Relaxed surfaces of Y3Ni2Si3 (Cmcm)

Miller indices refer to the conventional cell with roughly a = 4.1 Å, b = 10.6 Å, c = 13.5 Å. A slab's termination, or an adsorbate's site, needn't be the most stable one. Unless it was free, the lattice is the bulk crystal's, which may come from another functional.

A (010) slab (12 Ni, 18 Si and 18 Y atoms), relaxed in r2SCAN:
48
Lattice="4.1389 0 0 0 13.8873 0 0 0 28.6836" pbc="T T F"
Y 0 1.454 7.687
Y 0 5.49 7.687
Y 2.069 10.415 8.013
Si 2.069 7.469 8.151
Si 2.069 13.362 8.151
Si 2.069 3.472 8.438
Ni 0 8.293 8.833
Ni 0 12.538 8.833
Ni 2.069 1.377 9.779
Ni 2.069 5.566 9.779
Si 0 10.415 10.017
Si 0 0.519 10.546
Y 0 3.472 10.468
Si 0 6.424 10.546
Y 2.069 8.48 10.933
Y 2.069 12.351 10.933
Y 2.069 1.526 12.728
Y 2.069 5.418 12.728
Si 0 7.47 13.027
Si 0 13.361 13.027
Y 0 10.415 13.108
Si 0 3.472 13.568
Ni 2.069 8.275 13.87
Ni 2.069 12.556 13.87
Ni 0 1.331 14.814
Ni 0 5.613 14.814
Si 2.069 10.415 15.116
Y 2.069 3.472 15.575
Si 2.069 0.526 15.657
Si 2.069 6.417 15.657
Y 0 8.469 15.956
Y 0 12.362 15.956
Y 0 1.537 17.751
Y 0 5.407 17.751
Si 2.069 7.463 18.138
Si 2.069 13.368 18.138
Y 2.069 10.415 18.215
Si 2.069 3.472 18.667
Ni 0 8.321 18.904
Ni 0 12.51 18.904
Ni 2.069 1.35 19.851
Ni 2.069 5.594 19.851
Si 0 10.415 20.246
Si 0 0.525 20.533
Si 0 6.419 20.533
Y 0 3.472 20.671
Y 2.069 8.397 20.997
Y 2.069 12.433 20.997

A (041) slab (20 Ni, 30 Si and 30 Y atoms), relaxed in r2SCAN:
80
Lattice="4.1389 0 0 2.0694 28.234 0 0 0 29.0098" pbc="T T F"
Y 2.069 16.992 7.701
Si 4.139 19.037 8.178
Si 4.139 15.127 8.571
Y 4.139 12.233 8.989
Ni 4.139 21.286 9.187
Ni 2.069 14.464 9.39
Y 4.139 24.343 9.387
Si 2.069 22.395 9.49
Y 2.069 7.415 9.583
Si 4.139 9.4 9.706
Ni 4.139 17.236 9.824
Y 2.069 19.535 9.997
Y 2.069 3.563 10.211
Ni 2.069 10.331 10.231
Si 4.139 5.625 10.703
Si 2.069 16.611 10.721
Si 4.139 1.741 10.985
Si 2.069 12.621 10.96
Y 2.069 27.088 11.124
Y 4.139 14.675 11.505
Si 2.069 24.145 11.461
Ni 4.139 7.879 11.69
Ni 2.069 0.983 11.766
Y 4.139 21.91 11.847
Y 4.139 10.908 12.243
Ni 4.139 3.8 12.327
Si 2.069 8.845 12.26
Ni 4.139 24.883 12.322
Y 4.139 18.03 12.597
Y 2.069 5.962 12.715
Si 2.069 20.109 13.034
Si 2.069 3.059 13.212
Si 4.139 27.218 13.17
Si 2.069 16.095 13.355
Y 4.139 1.041 13.834
Ni 2.069 22.388 13.945
Y 2.069 13.222 14.015
Ni 4.139 15.44 14.324
Y 2.069 25.429 14.32
Si 2.069 10.3 14.525
Si 4.139 23.401 14.485
Y 4.139 8.272 14.69
Ni 2.069 18.261 14.686
Y 4.139 20.479 14.995
Ni 4.139 11.313 15.065
Y 4.139 4.426 15.176
Si 4.139 17.607 15.655
Si 2.069 2.408 15.798
Si 2.069 6.483 15.839
Si 4.139 13.592 15.975
Y 4.139 27.739 16.295
Y 2.069 15.671 16.413
Ni 4.139 1.667 16.683
Ni 2.069 8.818 16.688
Si 4.139 24.856 16.75
Y 2.069 22.793 16.767
Ni 2.069 4.484 17.244
Y 2.069 11.791 17.163
Ni 2.069 25.822 17.32
Si 4.139 9.557 17.549
Y 2.069 19.026 17.505
Y 4.139 6.613 17.885
Si 4.139 3.726 18.025
Si 4.139 21.08 18.049
Si 4.139 17.09 18.289
Si 2.069 28.076 18.307
Y 2.069 1.904 18.799
Ni 4.139 23.37 18.778
Y 4.139 14.166 19.013
Ni 2.069 16.466 19.186
Si 2.069 24.301 19.304
Y 4.139 26.286 19.427
Si 4.139 11.306 19.52
Y 2.069 9.358 19.623
Ni 4.139 19.237 19.62
Ni 2.069 12.415 19.822
Y 2.069 21.468 20.02
Si 2.069 18.574 20.439
Si 2.069 14.664 20.832
Y 4.139 16.709 21.309
